Relaxed point defects in Ba4GaON3 (Pbca)

Each is one defect in a periodic cell, named by the atoms that it adds and removes. Nearby atoms may have rearranged, and its site needn't be the most stable one. Unless it was free, the lattice is the bulk crystal's, which may come from another functional.

N in place of one Ba atom (Ba63Ga16N49O16, charge -3), loosely relaxed in r2SCAN:
144
Lattice="-7.8764 0 7.8645 7.8764 0 7.8645 0 24.7194 0" pbc="T T T"
N -0.543 21.703 1.111
N 1.103 15.558 1.187
Ba -1.013 10.891 1.277
Ba 0.394 18.995 1.928
Ba -0.411 6.24 2.09
Ba 1.115 23.413 2.631
N 0.58 9.163 2.833
N -1.077 3.357 2.926
Ba -0.107 13.86 2.863
Ba 1.509 3.437 3.598
Ba 2.455 16.111 3.667
O -1.837 11.746 3.778
Ga -1.624 16.598 3.835
N -1.524 18.47 3.855
O -2.091 24.028 3.857
Ga -2.346 4.25 3.976
N -2.415 6.148 3.98
N 1.622 6.211 4
Ga 1.648 8.088 4.038
Ba -2.487 8.684 3.977
N 2.433 18.703 4.048
O 2.107 13.146 4.091
Ga 2.295 20.591 4.075
Ba -1.523 21.177 4.107
O 2.088 0.645 4.195
N 4.409 3.119 4.847
N -3.506 3.165 5.021
N -0.55 15.527 5.034
Ba -1.083 1.531 5.125
N -5.066 9.137 5.144
N 2.815 9.167 5.122
N 1.032 21.572 5.09
Ba 0.171 10.766 5.176
Ba -2.882 13.882 5.212
Ba 4.967 13.929 5.187
Ba -4.185 23.241 5.194
Ba 3.801 23.324 5.218
Ba -4.346 5.895 5.845
Ba 0.372 18.185 5.813
Ba 3.608 5.612 5.861
Ba -0.329 5.979 5.966
Ba -3.571 18.318 6.016
Ba 4.322 18.342 6.045
Ba 1.088 13.913 6.603
N -2.857 21.383 6.602
Ba 2.955 1.573 6.663
N -1.092 9.125 6.71
N 6.706 9.227 6.716
Ba -3.799 10.811 6.717
Ba 4.127 10.921 6.695
Ba -0.249 23.266 6.698
N 0.41 3.194 6.779
N -4.492 15.494 6.793
N 3.401 15.544 6.802
N 4.918 21.413 6.778
Ba -4.904 1.518 6.885
O 5.293 0.4 7.303
Ba -5.679 21.07 7.582
Ba 2.281 21.105 7.64
O -1.992 0.665 7.669
Ba 1.772 8.618 7.747
Ba -6.436 8.66 7.703
O -1.994 13.04 7.712
O 5.918 13.089 7.691
Ga -1.599 20.46 7.681
N -2.382 6.265 7.833
N 5.497 6.346 7.822
Ga -2.318 8.132 7.764
Ga 5.52 8.202 7.841
N -1.507 18.58 7.805
N 6.454 18.708 7.819
Ga 6.313 20.601 7.777
N -6.352 6.078 7.9
O -5.431 23.724 7.92
Ba -2.262 3.684 8.018
Ga -6.207 4.21 8.023
Ga 1.468 4.191 7.997
N 1.538 6.079 7.967
Ga -5.524 16.565 8.016
Ga 2.333 16.597 8.011
N -5.434 18.426 8.03
N 2.397 18.468 7.996
O 1.847 23.99 8.026
O -5.915 11.672 8.063
O 2.012 11.742 8.053
Ba -1.574 16.02 8.119
Ba 6.335 16.084 8.171
Ba 6.227 2.782 8.274
N -0.559 21.521 8.884
Ba 0.198 1.448 9.012
N -4.896 3.313 9.008
N -3.384 9.212 8.966
N 4.466 9.344 8.973
Ba 3.798 13.86 9.034
N 2.657 3.186 9.108
Ba -1.054 10.798 9.134
Ba -4.105 13.814 9.063
N 1.118 15.563 9.052
Ba -2.959 23.11 9.079
Ba 4.905 23.206 9.107
Ba 3.628 5.806 9.693
Ba -4.307 6.46 9.765
Ba 0.334 18.933 9.774
Ba -0.353 6.57 9.944
Ba 4.289 19.004 9.933
Ba -3.554 19.068 9.949
Ba 2.82 10.857 10.536
Ba 0.977 23.177 10.544
Ba -3.76 1.479 10.555
N -1.122 3.205 10.553
Ba -4.989 10.794 10.558
N -2.821 15.581 10.626
N 5.046 15.587 10.631
Ba 3.983 1.515 10.703
N 0.567 9.218 10.728
Ba -0.156 13.856 10.651
N -4.532 21.644 10.749
N 3.288 21.572 10.67
O -1.989 23.958 11.535
Ga -2.333 4.205 11.613
O -1.93 11.702 11.64
Ba 2.427 16.043 11.564
O 1.837 0.706 11.738
Ba 1.435 3.57 11.75
Ga -1.629 16.612 11.692
N -2.374 6.077 11.777
N -1.55 18.485 11.783
N 1.533 6.235 11.86
Ga 1.664 8.106 11.888
N 2.391 18.661 11.905
Ga 2.276 20.541 11.935
O 2.002 13.1 11.969
Ba -2.434 8.63 12.123
Ba -1.514 21.181 12.228
Ba -1.182 1.404 12.815
N -0.545 15.52 12.868
Ba 0.159 10.827 12.972
N 1.072 21.573 12.998
Ba 0.377 18.122 13.694
Ba -0.466 5.746 13.928
Ba 1.036 13.899 14.49
N 0.556 3.106 14.62
Ba 0 23.772 14.821
N 0.409 1.732 14.893

N in place of one Ba atom (Ba63Ga16N49O16, charge -5), relaxed in r2SCAN:
144
Lattice="-7.8764 0 7.8645 7.8764 0 7.8645 0 24.7194 0" pbc="T T T"
N 0.079 0.474 0.406
N -0.531 21.507 1.13
Ba -1.047 10.954 1.308
Ba 0.414 18.651 1.884
Ba -0.483 6.202 2.083
Ba 0.901 23.856 2.359
Ba -0.07 13.922 2.832
N -2.753 15.55 2.751
N -1.081 3.428 2.935
N 0.536 9.239 2.857
Ba 1.465 3.45 3.619
Ba 2.545 16.067 3.698
O -1.82 11.779 3.788
O -1.919 23.994 3.83
Ba -2.516 8.699 3.947
Ga -1.639 16.603 3.888
N -1.541 18.47 3.897
N 2.398 18.649 3.9
Ba -1.224 21.306 3.929
Ga -2.35 4.276 4.007
N -2.455 6.18 4.008
N 1.593 6.262 3.996
Ga 1.613 8.131 4.015
Ga 2.366 20.566 3.978
O 2.143 13.177 4.111
O 2.052 0.735 4.199
N 4.36 3.129 4.824
N -3.525 3.206 5.044
N -0.509 15.528 5.035
Ba -1.066 1.511 5.141
N -5.097 9.203 5.121
Ba 5.013 13.902 5.135
Ba 3.705 23.312 5.097
N 2.751 9.21 5.152
Ba 0.145 10.768 5.23
Ba -2.847 13.825 5.174
N 1.235 21.49 5.185
Ba -4.009 23.183 5.348
Ba -4.423 5.914 5.834
Ba 0.429 18.276 5.785
Ba 3.569 5.596 5.896
Ba -0.358 6.022 5.98
Ba 4.333 18.432 5.986
Ba -3.491 18.85 5.96
Ba 1.102 13.944 6.593
N -2.536 21.435 6.575
Ba 2.945 1.613 6.653
N 0.382 3.248 6.726
N -1.178 9.129 6.728
N 6.687 9.294 6.734
Ba -3.787 10.806 6.724
Ba 4.071 10.999 6.694
Ba -0.117 23.253 6.729
O 5.116 0.226 6.828
N -4.436 15.433 6.767
N 3.456 15.557 6.762
N 5.013 21.399 6.752
Ba -5.641 1.338 7.032
O -1.738 0.586 7.61
O -1.975 13.003 7.67
O 5.904 13.1 7.652
Ba 2.38 21.125 7.732
Ba -2.423 3.556 7.831
N -2.424 6.221 7.81
N 5.318 6.492 7.846
Ga -2.392 8.092 7.777
Ba 1.829 8.597 7.795
Ba -6.394 8.744 7.849
N -1.476 18.573 7.792
N 6.404 18.575 7.78
Ga -1.413 20.466 7.751
Ga 6.302 20.465 7.782
O -5.051 23.588 7.841
Ga -6.292 4.317 7.932
Ga 5.469 8.323 7.87
Ba -1.676 16.048 7.924
Ga -5.452 16.576 7.92
N -5.399 18.438 7.908
N 2.444 18.487 7.942
Ba -5.821 21.177 7.871
Ga 1.407 4.19 8
N 1.517 6.079 7.999
N -6.392 6.219 7.999
Ba 6.313 15.993 8.026
Ga 2.397 16.619 7.971
O -5.847 11.759 8.117
O 1.925 11.776 8.063
O 1.941 23.996 8.184
Ba 6.503 2.452 8.323
N -4.992 3.389 8.965
N -3.443 9.177 8.988
N 4.443 9.505 8.983
Ba -4.083 13.809 9.025
N -6.711 15.61 9.019
N 1.191 15.59 9.03
N -0.392 21.455 8.997
Ba 0.212 1.474 9.087
N 2.568 3.16 9.131
Ba -1.085 10.78 9.133
Ba 3.782 13.889 9.062
Ba -2.82 23.13 9.078
Ba 4.94 23.31 9.073
Ba 3.594 5.707 9.713
Ba -4.335 6.258 9.771
Ba 0.413 18.73 9.766
Ba -0.412 6.569 9.933
Ba -3.512 18.954 9.869
Ba 4.359 19.005 9.934
Ba -3.756 1.556 10.531
N -1.228 3.178 10.532
Ba -4.97 10.861 10.625
Ba 2.766 10.913 10.555
Ba -0.076 13.941 10.554
N -2.751 15.559 10.594
Ba 1.027 23.204 10.627
N 0.517 9.267 10.72
N -4.282 21.501 10.732
N 3.393 21.601 10.71
Ba 3.847 1.59 10.851
O -1.846 23.986 11.529
Ga -2.344 4.212 11.644
O -2.097 11.616 11.66
Ba 2.574 16.067 11.713
Ga -1.59 16.593 11.701
Ba 1.259 3.666 11.838
N -2.372 6.084 11.828
N 1.519 6.307 11.813
N -1.553 18.463 11.774
N 2.431 18.632 11.791
O 1.638 0.821 11.921
Ga 1.639 8.165 11.863
O 2.07 13.163 11.923
Ga 2.305 20.533 11.87
Ba -1.56 21.126 12.013
Ba -2.552 8.648 12.104
Ba -1.187 1.413 12.918
N -0.486 15.513 12.857
Ba 0.07 10.837 12.976
N 1.118 21.419 13.036
Ba 0.433 18.272 13.664
Ba -0.539 6.014 13.978
Ba 1.102 13.899 14.445
N 0.498 3.511 14.465
Ba -0.455 23.322 14.552

N in place of one Ba atom (Ba63Ga16N49O16, charge -2, atomic moments summing to 0.6 μB), relaxed in r2SCAN:
144
Lattice="-7.8764 0 7.8645 7.8764 0 7.8645 0 24.7194 0" pbc="T T T"
N -0.528 21.721 1.068
N 1.091 15.545 1.185
Ba -0.999 10.863 1.272
Ba 0.392 19.016 1.921
Ba -0.394 6.339 2.088
Ba 1.093 23.401 2.633
N -1.104 3.346 2.848
N 0.597 9.154 2.836
Ba -0.119 13.847 2.86
Ba 1.479 3.477 3.577
Ba 2.434 16.105 3.666
O -1.841 11.722 3.786
Ga -1.62 16.596 3.831
O -2.069 24.033 3.847
Ga -2.322 4.257 3.945
N -1.518 18.47 3.851
N -2.393 6.153 3.969
N 1.613 6.202 4
Ga 1.656 8.083 4.047
Ba -2.486 8.703 3.981
O 2.099 13.139 4.083
N 2.425 18.703 4.051
Ga 2.293 20.588 4.075
Ba -1.539 21.154 4.132
O 2.053 0.658 4.193
N 4.436 3.098 4.878
N -3.466 3.175 5.015
N -0.555 15.523 5.036
Ba -1.067 1.537 5.116
N -5.048 9.132 5.143
N 2.837 9.153 5.115
N 1.036 21.58 5.091
Ba 0.18 10.763 5.179
Ba -2.892 13.886 5.208
Ba 4.96 13.921 5.186
Ba -4.17 23.249 5.179
Ba 3.776 23.31 5.205
Ba -4.318 5.898 5.81
Ba 0.37 18.185 5.816
Ba 3.598 5.592 5.851
Ba -0.33 6.003 5.974
Ba -3.569 18.253 6.018
Ba 4.312 18.316 6.042
Ba 1.1 13.908 6.596
N -2.845 21.399 6.619
Ba 2.917 1.561 6.658
N -1.072 9.111 6.716
Ba -3.784 10.839 6.721
Ba 4.144 10.918 6.703
Ba -0.257 23.256 6.694
Ba -4.83 1.514 6.84
N 0.405 3.195 6.794
N -4.503 15.485 6.796
N 3.394 15.542 6.802
N 4.926 21.439 6.761
O 5.292 0.47 7.335
O -2.05 0.683 7.643
Ba -5.59 21.043 7.587
Ba 2.287 21.103 7.648
Ba 1.786 8.624 7.737
Ba -6.388 8.684 7.693
O -2.014 13.026 7.716
O 5.9 13.058 7.694
Ga -1.601 20.459 7.7
N -2.408 6.272 7.827
N 5.476 6.301 7.796
Ga -2.322 8.139 7.754
Ga 5.521 8.16 7.827
N -1.515 18.58 7.809
N 6.436 18.714 7.825
Ga 6.301 20.603 7.766
N -6.369 6.059 7.934
O -5.468 23.749 7.917
Ba -2.255 3.704 8.045
Ga -6.084 4.242 8.028
Ga 1.466 4.196 8.008
N 1.53 6.082 7.976
O -5.956 11.615 8.03
O 2.023 11.724 8.038
Ga -5.538 16.555 8.019
Ga 2.327 16.594 8.015
N -5.438 18.416 8.029
N 2.399 18.465 8.003
O 1.823 24.014 8.035
Ba -1.561 16.015 8.125
Ba 6.094 2.913 8.204
Ba 6.33 16.088 8.175
N -0.559 21.525 8.903
Ba 0.151 1.438 8.976
N -4.875 3.277 9.028
N -3.379 9.22 8.96
N 4.481 9.304 8.965
Ba 3.792 13.858 9.035
N 2.65 3.194 9.132
Ba -1.054 10.799 9.135
Ba -4.108 13.815 9.073
N 1.112 15.559 9.056
Ba -2.961 23.118 9.086
Ba 4.924 23.225 9.093
Ba 3.628 5.833 9.694
Ba -4.284 6.525 9.783
Ba 0.333 18.927 9.774
Ba -0.346 6.606 9.934
Ba 4.285 19.003 9.94
Ba -3.553 19.04 9.956
Ba 2.833 10.855 10.525
Ba 0.982 23.199 10.545
Ba -3.796 1.466 10.564
N -1.12 3.164 10.583
Ba -4.983 10.8 10.566
N -2.827 15.577 10.624
N 5.04 15.589 10.637
Ba 3.983 1.52 10.714
N 0.579 9.226 10.73
Ba -0.157 13.847 10.66
N -4.534 21.64 10.742
N 3.283 21.591 10.677
Ga -2.327 4.19 11.623
Ba 2.411 16.048 11.56
O -1.986 23.963 11.554
Ba 1.411 3.57 11.71
O -1.942 11.669 11.665
Ga -1.63 16.599 11.694
N -2.376 6.063 11.76
N -1.549 18.473 11.786
O 1.889 0.694 11.894
N 1.524 6.243 11.862
Ga 1.675 8.114 11.885
N 2.388 18.68 11.925
Ga 2.27 20.558 11.944
O 2.004 13.087 11.96
Ba -2.43 8.64 12.136
Ba -1.532 21.165 12.197
Ba -1.239 1.37 12.844
N -0.548 15.507 12.868
Ba 0.166 10.828 12.979
N 1.069 21.595 13.015
Ba 0.369 18.113 13.701
Ba -0.455 5.808 13.904
Ba 1.028 13.891 14.488
N -1.133 9.166 14.584
N 0.564 3.141 14.66
Ba 0.035 23.631 14.762
N 0.427 1.84 14.906

N in place of one Ba atom (Ba63Ga16N49O16, charge -4, atomic moments summing to 0.7 μB), relaxed in r2SCAN:
144
Lattice="-7.8764 0 7.8645 7.8764 0 7.8645 0 24.7194 0" pbc="T T T"
N 0.287 0.493 0.466
N -0.531 21.497 1.134
Ba -1.034 10.935 1.316
Ba 0.389 18.638 1.885
Ba -0.47 6.232 2.107
Ba 1.068 23.685 2.476
Ba -0.063 13.911 2.826
N -1.094 3.416 2.928
N 0.541 9.21 2.869
Ba 1.45 3.46 3.689
Ba 2.539 16.091 3.657
O -1.806 11.775 3.792
O -2.012 24.013 3.807
Ga -1.659 16.595 3.881
N -1.554 18.466 3.908
N 2.387 18.716 3.929
Ga -2.354 4.269 4.015
N -2.466 6.167 4.023
N 1.599 6.238 4.014
Ga 1.625 8.112 4.028
Ba -2.546 8.701 3.952
Ga 2.33 20.621 3.98
Ba -1.28 21.266 3.969
O 2.184 13.226 4.067
O 2.131 0.677 4.203
N 4.39 3.121 4.82
N -3.532 3.172 5.036
N -0.525 15.517 5.021
N -5.096 9.212 5.133
Ba 4.979 13.885 5.11
N 1.188 21.602 5.134
Ba 3.8 23.338 5.146
Ba -1.151 1.51 5.161
N 2.763 9.188 5.159
Ba 0.142 10.746 5.239
Ba -2.846 13.813 5.174
Ba -4.066 23.181 5.316
Ba 0.409 18.184 5.79
Ba 3.587 5.594 5.89
Ba -4.422 5.88 5.85
Ba -0.366 6.094 5.99
Ba 4.321 18.375 5.979
Ba -3.515 18.828 5.962
Ba 1.1 13.948 6.578
N -2.613 21.456 6.608
Ba 3.02 1.618 6.664
N 0.403 3.236 6.695
N -1.172 9.119 6.731
N 6.69 9.277 6.739
Ba -3.794 10.811 6.733
Ba 4.103 10.984 6.709
N -4.457 15.443 6.75
N 5.037 21.424 6.742
Ba -0.113 23.289 6.734
N 3.435 15.564 6.753
Ba -5.448 1.455 6.918
O 5.279 0.307 6.978
O -1.824 0.611 7.63
O -1.992 13.003 7.675
O 5.875 13.083 7.651
Ga -1.435 20.485 7.736
Ba 2.353 21.112 7.687
N -2.431 6.238 7.819
N 5.334 6.464 7.841
Ga -2.404 8.108 7.778
Ba 1.855 8.604 7.798
Ba -6.393 8.747 7.819
N -1.481 18.592 7.773
N 6.391 18.571 7.775
Ga 6.295 20.456 7.782
Ba -5.821 21.137 7.822
O -5.228 23.644 7.847
Ba -2.359 3.614 7.895
Ga 5.482 8.298 7.876
Ba -1.72 16.045 7.945
Ga -5.457 16.574 7.922
N -5.389 18.435 7.942
N 2.439 18.495 7.937
Ga 1.416 4.198 7.966
Ga -6.269 4.329 7.958
N 1.513 6.083 7.997
N -6.409 6.222 8.007
Ba 6.291 15.967 8.035
Ga 2.385 16.623 7.971
O -5.874 11.749 8.113
O 1.949 11.784 8.055
O 1.976 24.01 8.17
Ba 6.629 2.399 8.352
N -4.946 3.419 8.962
N -3.445 9.193 8.988
N 4.448 9.467 8.997
Ba -4.111 13.786 9.032
N -6.732 15.611 9.003
N 1.158 15.603 9.01
N -0.41 21.491 8.967
Ba 0.219 1.477 9.051
N 2.575 3.167 9.102
Ba -1.091 10.779 9.144
Ba 3.759 13.875 9.054
Ba -2.874 23.161 9.055
Ba 4.927 23.265 9.13
Ba 3.603 5.716 9.704
Ba 0.398 18.723 9.75
Ba -4.336 6.294 9.782
Ba -0.397 6.625 9.936
Ba -3.533 19.024 9.876
Ba 4.332 18.989 9.933
Ba -3.784 1.578 10.506
N -1.196 3.165 10.532
Ba -0.092 13.929 10.538
Ba -4.968 10.84 10.632
Ba 2.761 10.914 10.559
N -2.783 15.553 10.58
N 5.103 15.555 10.606
Ba 1.013 23.206 10.604
N 0.52 9.278 10.736
N -4.383 21.602 10.696
N 3.378 21.587 10.72
Ba 3.839 1.586 10.797
Ga -2.329 4.206 11.63
O -1.794 23.93 11.592
O -2.108 11.602 11.668
Ba 2.567 16.052 11.705
Ga -1.615 16.58 11.678
Ba 1.281 3.698 11.778
N -2.358 6.075 11.81
N 1.519 6.319 11.826
N -1.57 18.451 11.758
N 2.397 18.628 11.802
O 1.64 0.834 11.9
Ga 1.639 8.175 11.883
O 2.066 13.176 11.905
Ga 2.271 20.522 11.866
Ba -1.544 21.1 12.022
Ba -2.537 8.642 12.124
N -0.512 15.503 12.837
Ba -1.11 1.411 12.864
Ba 0.063 10.848 12.981
N 1.087 21.446 13.014
Ba 0.405 18.19 13.653
Ba -0.524 5.971 13.975
Ba 1.081 13.897 14.44
N 0.569 3.474 14.469
Ba -0.41 23.302 14.574

N in place of one Ga atom (Ba64Ga15N49O16, charge +2), loosely relaxed in r2SCAN:
144
Lattice="-7.8764 0 7.8645 7.8764 0 7.8645 0 24.7194 0" pbc="T T T"
N -0.535 21.606 1.08
Ba 0.272 1.596 1.169
N 1.104 15.555 1.2
Ba -1.075 10.77 1.283
Ba 0.409 18.941 1.874
Ba -0.428 6.482 2.066
Ba 1.12 23.184 2.633
N -1.133 3.25 2.675
N 0.562 9.207 2.834
Ba -0.185 13.826 2.765
Ba 1.431 3.758 3.641
Ba 2.373 16.009 3.704
O -2.1 24.086 3.749
Ga -2.349 4.198 3.781
O -2.036 11.603 3.827
Ga -1.571 16.579 3.802
N -1.472 18.451 3.835
O 1.806 0.888 3.879
N -2.437 6.061 3.915
N 1.505 6.295 4.018
Ga 1.616 8.164 4.045
N 2.445 18.634 4.036
O 1.916 13.037 4.087
Ga 2.356 20.507 4.066
Ba -1.525 21.039 4.147
Ba -2.505 8.664 4.227
N -3.429 3.089 4.922
N 4.473 3.136 4.963
N -0.545 15.507 5.03
Ba -1.074 1.508 5.085
N 2.832 9.163 5.115
Ba 0.094 10.849 5.109
N 1.123 21.531 5.099
Ba -4.102 23.194 5.114
Ba 3.785 23.244 5.113
N -5.061 9.17 5.198
Ba -2.863 13.927 5.207
Ba 5.031 13.892 5.215
Ba 3.534 5.796 5.826
Ba 0.394 18.183 5.816
Ba -4.409 5.564 5.895
Ba -0.412 6.041 5.997
Ba -3.526 18.108 5.991
Ba 4.339 18.106 5.984
Ba 2.724 1.592 6.451
Ba -4.878 1.525 6.588
Ba 1.078 13.868 6.609
N -2.818 21.492 6.641
N 5.093 21.546 6.649
N 0.474 3.204 6.733
N -1.126 9.093 6.722
Ba -3.75 10.943 6.688
Ba 4.11 10.887 6.737
Ba -0.175 23.201 6.686
N -4.48 15.458 6.82
N 3.387 15.48 6.79
N -6.827 3.471 7.004
O 6.226 0.697 7.589
Ba -5.449 20.978 7.56
Ba 2.464 21.032 7.584
O -2.093 0.827 7.688
Ba 1.58 8.747 7.66
O -1.962 13.028 7.75
O 5.911 13.026 7.71
Ga -1.609 20.513 7.74
Ga 6.294 20.528 7.721
N 5.417 6.188 7.834
N -2.542 6.264 7.769
Ga -2.412 8.139 7.756
Ga 5.528 8.078 7.776
Ba -6.223 8.801 7.755
N -1.506 18.644 7.806
N 6.387 18.659 7.774
O -6.049 11.43 7.915
N -5.432 18.414 7.942
N 2.445 18.437 7.934
O 1.93 24.095 7.945
Ba -2.176 3.691 8.044
N -6.163 4.119 7.992
Ga 1.541 4.23 7.966
N 1.468 6.1 8.007
Ga -5.537 16.545 8.009
Ga 2.338 16.564 7.992
O -5.757 23.996 8.033
Ba 5.366 3.571 8.078
O 2.01 11.648 8.054
Ba -1.483 16.033 8.128
Ba 6.366 16.046 8.133
N -6.35 5.405 8.231
N -5.253 3.391 8.749
N 4.469 9.169 8.939
N -0.551 21.611 8.926
Ba 0.134 1.406 9.019
N 2.78 3.187 8.977
N -3.428 9.2 8.991
Ba 3.803 13.85 9.024
Ba -4.046 13.868 9.072
N 1.124 15.567 9.068
Ba -2.962 23.218 9.084
Ba 5.07 23.217 9.117
Ba -1.089 10.798 9.173
Ba 0.408 18.943 9.73
Ba -4.283 6.494 9.813
Ba 3.532 6.531 9.773
Ba -3.543 18.877 9.928
Ba 4.343 18.888 9.914
Ba -0.379 6.654 9.958
Ba -3.832 1.595 10.522
Ba 1.127 23.125 10.462
N -1.118 3.236 10.572
Ba -4.99 10.864 10.625
Ba 2.885 10.854 10.578
Ba -0.127 13.819 10.637
N -2.817 15.577 10.62
N 5.063 15.583 10.623
N 3.387 21.566 10.645
Ba 3.97 1.457 10.659
N -4.463 21.578 10.73
N 0.59 9.225 10.755
Ba 1.488 3.714 11.452
Ba 2.404 16.024 11.541
O -2.258 24.348 11.514
Ga -2.297 4.226 11.696
O -2.029 11.579 11.709
Ga -1.576 16.566 11.668
N -1.477 18.442 11.716
N -2.387 6.098 11.782
N 1.512 6.285 11.944
N 2.469 18.627 11.893
Ga 2.359 20.495 11.893
O 1.747 0.812 11.951
Ga 1.631 8.158 11.981
O 1.94 13.019 12.002
Ba -1.531 21.009 12.046
Ba -2.428 8.754 12.078
Ba -1.03 1.431 12.9
N -0.539 15.49 12.883
N 1.125 21.511 12.926
Ba 0.188 10.846 13.049
Ba 0.408 18.14 13.67
Ba -0.391 6.003 13.922
Ba 1.059 13.883 14.484
N -1.005 8.964 14.621
Ba -0.063 23.254 14.62

N in place of one Ga atom (Ba64Ga15N49O16, charge -2, atomic moments summing to 1.2 μB), loosely relaxed in r2SCAN:
144
Lattice="-7.8764 0 7.8645 7.8764 0 7.8645 0 24.7194 0" pbc="T T T"
Ba 0.333 1.931 0.851
N -0.539 21.584 1.051
N 1.102 15.621 1.172
Ba -1.245 10.79 1.38
Ba 0.387 18.905 1.857
Ba -0.385 6.328 2.016
N -1.065 3.379 2.67
Ba -0.083 13.811 2.739
Ba 0.928 23.346 2.651
N 0.457 9.273 2.924
Ba 2.418 16.025 3.662
Ga -2.324 4.218 3.849
O -2.037 11.68 3.813
Ga -1.589 16.55 3.783
N -1.495 18.422 3.84
O -1.799 23.873 3.809
Ba 1.442 3.603 4.015
N -2.515 6.073 3.996
N 1.537 6.271 3.993
Ga 1.589 8.151 4.002
N 2.434 18.627 3.97
Ga 2.315 20.504 3.984
O 2.036 13.116 4.115
O 1.998 0.624 4.244
Ba -2.546 8.638 4.169
Ba -1.493 21.052 4.179
N -3.352 3.012 4.919
N 4.392 3.164 5.035
N -0.526 15.476 4.975
Ba 3.724 23.169 5.022
Ba -1.093 1.459 5.139
N 1.136 21.485 5.09
Ba -4.037 23.253 5.057
N 2.758 9.145 5.153
Ba 0.086 10.807 5.155
Ba -2.871 13.885 5.168
Ba 4.983 13.934 5.188
Ba 3.557 5.862 5.795
Ba 0.405 18.125 5.786
Ba -4.532 5.651 6.03
Ba -0.463 6.187 5.978
Ba -3.534 18.198 5.983
Ba 4.331 18.183 5.978
Ba -5.13 1.616 6.354
Ba 1.048 13.873 6.599
Ba 2.889 1.444 6.673
N 0.514 3.161 6.702
N -1.162 9.074 6.713
N 6.505 9.281 6.658
Ba -3.783 10.852 6.713
Ba 4.08 10.885 6.668
N -2.829 21.449 6.683
N 5.035 21.503 6.682
Ba -0.12 23.227 6.685
N -4.482 15.542 6.767
N 3.393 15.507 6.785
O -1.707 0.541 7.637
Ba 2.4 21.046 7.587
Ba 1.615 8.717 7.715
Ba -6.477 8.928 7.694
O -1.889 13.105 7.672
O 5.888 13.071 7.716
Ga -1.574 20.471 7.72
Ga 6.284 20.511 7.72
Ba -5.464 21.077 7.675
O 5.774 0.808 7.828
N -2.425 6.241 7.838
N 5.406 6.283 7.815
Ga -2.423 8.117 7.814
Ga 5.458 8.15 7.77
N -1.468 18.596 7.763
N 6.367 18.633 7.77
Ga 1.543 4.23 7.918
N -6.473 6.567 7.932
N 2.452 18.445 7.941
N -5.423 18.478 7.946
Ba -2.17 3.625 7.973
Ba 5.318 3.673 8.022
N 1.468 6.094 7.975
Ga -5.521 16.599 7.991
Ga 2.347 16.571 7.99
O 2.041 23.937 8.019
N -4.954 3.793 8.148
O 1.899 11.646 8.052
Ba -1.523 16.014 8.111
Ba 6.333 16.004 8.108
O -6.074 24.203 8.086
O -5.69 11.934 8.154
N -0.526 21.523 8.936
N 2.765 3.198 8.97
N -3.399 9.243 9.004
N 4.375 9.185 9.018
Ba -4.033 13.848 9.008
Ba 3.766 13.822 9.042
N 1.108 15.585 9.043
Ba 0.221 1.449 9.083
Ba -1.073 10.819 9.117
Ba -2.808 23.161 9.109
Ba 5.004 23.191 9.103
N -4.833 3.118 9.183
Ba -4.495 6.213 9.618
Ba 0.41 18.898 9.739
Ba 3.503 6.432 9.829
Ba -3.512 18.915 9.928
Ba 4.334 18.941 9.917
Ba -0.44 6.596 9.963
Ba 4.172 1.541 10.486
Ba 1.111 23.153 10.519
N -1.209 3.118 10.589
Ba -4.984 10.866 10.59
Ba 2.79 10.853 10.607
Ba -0.15 13.853 10.638
N -2.818 15.645 10.632
N 5.05 15.558 10.597
N -4.518 21.574 10.64
Ba -3.733 1.403 10.745
N 3.422 21.565 10.732
N 0.449 9.231 10.781
Ba 1.367 3.669 11.547
Ba 2.427 16.022 11.545
O -2.021 11.771 11.574
O -1.94 23.867 11.556
Ga -2.351 4.189 11.694
Ga -1.575 16.612 11.683
N -1.47 18.487 11.739
O 2.204 0.53 11.768
N -2.402 6.057 11.761
N 1.489 6.285 11.888
O 2.03 13.175 11.922
N 2.436 18.642 11.871
Ga 1.553 8.157 11.981
Ba -2.512 8.597 11.978
Ga 2.357 20.514 11.953
Ba -1.47 21.102 12.07
N -0.539 15.524 12.886
N 2.755 9.243 12.967
Ba -0.02 10.861 12.963
N 1.153 21.535 13.017
Ba -1.296 1.458 13.095
Ba 0.41 18.161 13.684
Ba -0.259 5.689 14.034
N 0.458 2.904 14.137
Ba 1.112 13.905 14.458
Ba -0.131 23.295 14.589
